Relaxed crystal structures

Na4AlNH4 (P4/mmm), relaxed in r2SCAN+rVV10:
{"group": "P4/mmm", "cell": {"a": 2.972, "c": 16.237}, "sites": [["Na", "2g", 0, 0, 0.1438], ["Na", "2g", 0, 0, 0.3797], ["Al", "1c", 0.5, 0.5, 0], ["N", "1a", 0, 0, 0], ["H", "2h", 0.5, 0.5, 0.129], ["H", "2h", 0.5, 0.5, 0.3792]]}

Na4AlNH4 (P3m1), relaxed in r2SCAN+rVV10:
{"group": "P3m1", "cell": {"a": 3.193, "c": 13.699}, "sites": [["Al", "1a", 0, 0, 0], ["H", "1a", 0, 0, 0.1252], ["Na", "1b", "1/3", "2/3", 0.2138], ["H", "1c", "2/3", "1/3", 0.3155], ["Na", "1a", 0, 0, 0.4186], ["H", "1b", "1/3", "2/3", 0.5203], ["Na", "1c", "2/3", "1/3", 0.6233], ["H", "1a", 0, 0, 0.725], ["Na", "1b", "1/3", "2/3", 0.8276], ["N", "1c", "2/3", "1/3", 0.9633]]}

Na4AlNH4 (P3m1), relaxed in r2SCAN+rVV10:
{"group": "P3m1", "cell": {"a": 3.232, "c": 108.506}, "sites": [["N", "1a", 0, 0, 0], ["Al", "1b", "1/3", "2/3", 0.0046], ["N", "1b", "1/3", "2/3", 0.0224], ["Al", "1a", 0, 0, 0.0262], ["N", "1a", 0, 0, 0.0441], ["Al", "1b", "1/3", "2/3", 0.0479], ["N", "1b", "1/3", "2/3", 0.0659], ["Al", "1a", 0, 0, 0.0697], ["N", "1a", 0, 0, 0.0876], ["Al", "1b", "1/3", "2/3", 0.0914], ["N", "1b", "1/3", "2/3", 0.1094], ["Al", "1a", 0, 0, 0.1132], ["N", "1a", 0, 0, 0.1311], ["Al", "1b", "1/3", "2/3", 0.135], ["N", "1b", "1/3", "2/3", 0.1534], ["Al", "1c", "2/3", "1/3", 0.1576], ["H", "1c", "2/3", "1/3", 0.1734], ["Na", "1a", 0, 0, 0.1846], ["Na", "1c", "2/3", "1/3", 0.2103], ["Na", "1b", "1/3", "2/3", 0.2361], ["Na", "1a", 0, 0, 0.2618], ["Na", "1c", "2/3", "1/3", 0.2876], ["Na", "1b", "1/3", "2/3", 0.3134], ["Na", "1a", 0, 0, 0.3391], ["Na", "1c", "2/3", "1/3", 0.3649], ["Na", "1b", "1/3", "2/3", 0.3906], ["Na", "1a", 0, 0, 0.4164], ["Na", "1c", "2/3", "1/3", 0.4422], ["Na", "1b", "1/3", "2/3", 0.4679], ["Na", "1a", 0, 0, 0.4937], ["Na", "1c", "2/3", "1/3", 0.5194], ["Na", "1b", "1/3", "2/3", 0.5452], ["Na", "1a", 0, 0, 0.571], ["Na", "1c", "2/3", "1/3", 0.5967], ["Na", "1b", "1/3", "2/3", 0.6225], ["Na", "1a", 0, 0, 0.6482], ["Na", "1c", "2/3", "1/3", 0.674], ["Na", "1b", "1/3", "2/3", 0.6998], ["Na", "1a", 0, 0, 0.7255], ["Na", "1c", "2/3", "1/3", 0.7513], ["Na", "1b", "1/3", "2/3", 0.777], ["Na", "1a", 0, 0, 0.8028], ["Na", "1c", "2/3", "1/3", 0.8285], ["Na", "1b", "1/3", "2/3", 0.8543], ["Na", "1a", 0, 0, 0.8801], ["Na", "1c", "2/3", "1/3", 0.9058], ["Na", "1b", "1/3", "2/3", 0.9316], ["Na", "1a", 0, 0, 0.9573], ["Na", "1c", "2/3", "1/3", 0.983], ["H", "1b", "1/3", "2/3", 0.1972], ["H", "1a", 0, 0, 0.223], ["H", "1c", "2/3", "1/3", 0.2487], ["H", "1b", "1/3", "2/3", 0.2745], ["H", "1a", 0, 0, 0.3003], ["H", "1c", "2/3", "1/3", 0.326], ["H", "1b", "1/3", "2/3", 0.3518], ["H", "1a", 0, 0, 0.3775], ["H", "1c", "2/3", "1/3", 0.4033], ["H", "1b", "1/3", "2/3", 0.4291], ["H", "1a", 0, 0, 0.4548], ["H", "1c", "2/3", "1/3", 0.4806], ["H", "1b", "1/3", "2/3", 0.5063], ["H", "1a", 0, 0, 0.5321], ["H", "1c", "2/3", "1/3", 0.5579], ["H", "1b", "1/3", "2/3", 0.5836], ["H", "1a", 0, 0, 0.6094], ["H", "1c", "2/3", "1/3", 0.6351], ["H", "1b", "1/3", "2/3", 0.6609], ["H", "1a", 0, 0, 0.6867], ["H", "1c", "2/3", "1/3", 0.7124], ["H", "1b", "1/3", "2/3", 0.7382], ["H", "1a", 0, 0, 0.7639], ["H", "1c", "2/3", "1/3", 0.7897], ["H", "1b", "1/3", "2/3", 0.8154], ["H", "1a", 0, 0, 0.8412], ["H", "1c", "2/3", "1/3", 0.867], ["H", "1b", "1/3", "2/3", 0.8927], ["H", "1a", 0, 0, 0.9185], ["H", "1c", "2/3", "1/3", 0.9442], ["H", "1b", "1/3", "2/3", 0.97]]}

Na4AlNH4 (Cmc21), relaxed in r2SCAN+rVV10:
{"group": "Cmc2_1", "cell": {"a": 3.245, "b": 129.623, "c": 4.912}, "sites": [["Al", "4a", 0, 0.0068, -0.0129], ["N", "4a", 0, 0.0072, 0.3742], ["Al", "4a", 0, 0.5136, 0.489], ["N", "4a", 0, 0.5131, 0.8744], ["Al", "4a", 0, 0.5272, -0.0162], ["N", "4a", 0, 0.5278, 0.3713], ["Al", "4a", 0, 0.0333, 0.5], ["N", "4a", 0, 0.033, 0.8707], ["H", "4a", 0, 0.0474, 0.4324], ["Na", "4a", 0, 0.0495, 0.9753], ["Na", "4a", 0, 0.5604, 0.4637], ["H", "4a", 0, 0.5617, 0.956], ["Na", "4a", 0, 0.0744, 0.9597], ["H", "4a", 0, 0.0738, 0.4587], ["Na", "4a", 0, 0.587, 0.4593], ["H", "4a", 0, 0.5873, 0.959], ["Na", "4a", 0, 0.1002, 0.9592], ["H", "4a", 0, 0.1001, 0.4592], ["Na", "4a", 0, 0.6131, 0.4593], ["H", "4a", 0, 0.6132, 0.9593], ["Na", "4a", 0, 0.1262, 0.9594], ["H", "4a", 0, 0.1262, 0.4594], ["Na", "4a", 0, 0.6392, 0.4595], ["H", "4a", 0, 0.6392, 0.9595], ["Na", "4a", 0, 0.1523, 0.9596], ["H", "4a", 0, 0.1523, 0.4596], ["Na", "4a", 0, 0.6653, 0.4597], ["H", "4a", 0, 0.6653, 0.9597], ["Na", "4a", 0, 0.1783, 0.9597], ["H", "4a", 0, 0.1783, 0.4597], ["Na", "4a", 0, 0.6914, 0.4598], ["H", "4a", 0, 0.6914, 0.9598], ["Na", "4a", 0, 0.2044, 0.9598], ["H", "4a", 0, 0.2044, 0.4598], ["Na", "4a", 0, 0.7174, 0.4598], ["H", "4a", 0, 0.7174, 0.9599], ["Na", "4a", 0, 0.2305, 0.9599], ["H", "4a", 0, 0.2305, 0.4599], ["Na", "4a", 0, 0.7435, 0.4599], ["H", "4a", 0, 0.7435, 0.9599]]}

Na4AlNH4 (Imm2), relaxed in r2SCAN+rVV10:
{"group": "Imm2", "cell": {"a": 3.127, "b": 15.123, "c": 5.656}, "sites": [["N", "2a", 0, 0, 0], ["Al", "2b", 0.5, 0, 0.1687], ["H", "4d", 0.5, 0.0872, 0.3626], ["Na", "4d", 0.5, 0.1, 0.747], ["H", "4d", 0, 0.2102, 0.7915], ["Na", "4d", 0, 0.1864, 0.2134]]}

Na4AlNH4 (P3m1), relaxed in r2SCAN+rVV10:
{"group": "P3m1", "cell": {"a": 3.227, "c": 13.899}, "sites": [["Al", "1a", 0, 0, 0], ["H", "1a", 0, 0, 0.1241], ["Na", "1c", "2/3", "1/3", 0.2007], ["H", "1b", "1/3", "2/3", 0.3083], ["Na", "1a", 0, 0, 0.4022], ["H", "1c", "2/3", "1/3", 0.5095], ["Na", "1b", "1/3", "2/3", 0.6034], ["H", "1a", 0, 0, 0.7109], ["Na", "1c", "2/3", "1/3", 0.8048], ["N", "1c", "2/3", "1/3", 0.9711]]}

Na4AlNH4 (Cmc21), relaxed in r2SCAN+rVV10:
{"group": "Cmc2_1", "cell": {"a": 3.256, "b": 64.692, "c": 4.962}, "sites": [["Al", "4a", 0, 0.0135, 0.984], ["N", "4a", 0, 0.0154, 0.3668], ["Al", "4a", 0, 0.5258, 0.4985], ["N", "4a", 0, 0.5243, 0.8658], ["H", "4a", 0, 0.554, 0.4375], ["Na", "4a", 0, 0.5575, 0.9823], ["Na", "4a", 0, 0.0795, 0.4701], ["H", "4a", 0, 0.0818, 0.9612], ["Na", "4a", 0, 0.6074, 0.9655], ["H", "4a", 0, 0.6062, 0.4641], ["Na", "4a", 0, 0.1325, 0.4647], ["H", "4a", 0, 0.1331, 0.9645], ["Na", "4a", 0, 0.659, 0.9645], ["H", "4a", 0, 0.6587, 0.4644], ["Na", "4a", 0, 0.1848, 0.4644], ["H", "4a", 0, 0.185, 0.9644], ["Na", "4a", 0, 0.711, 0.9644], ["H", "4a", 0, 0.7109, 0.4644], ["Na", "4a", 0, 0.237, 0.4644], ["H", "4a", 0, 0.237, 0.9644]]}

Na4AlNH4 (R3m), relaxed in r2SCAN+rVV10:
{"group": "R3m", "cell": {"a": 3.222, "c": 81.396}, "sites": [["Na", "3a", 0, 0, 0], ["Na", "3a", 0, 0, 0.103], ["Na", "3a", 0, 0, 0.2061], ["Na", "3a", 0, 0, 0.3676], ["Na", "3a", 0, 0, 0.4707], ["Na", "3a", 0, 0, 0.5738], ["Na", "3a", 0, 0, 0.7353], ["Na", "3a", 0, 0, 0.8384], ["Al", "3a", 0, 0, 0.2758], ["Al", "3a", 0, 0, 0.6378], ["N", "3a", 0, 0, 0.3105], ["N", "3a", 0, 0, 0.6139], ["H", "3a", 0, 0, 0.0516], ["H", "3a", 0, 0, 0.1547], ["H", "3a", 0, 0, 0.2548], ["H", "3a", 0, 0, 0.4193], ["H", "3a", 0, 0, 0.5224], ["H", "3a", 0, 0, 0.6839], ["H", "3a", 0, 0, 0.787], ["H", "3a", 0, 0, 0.89]]}
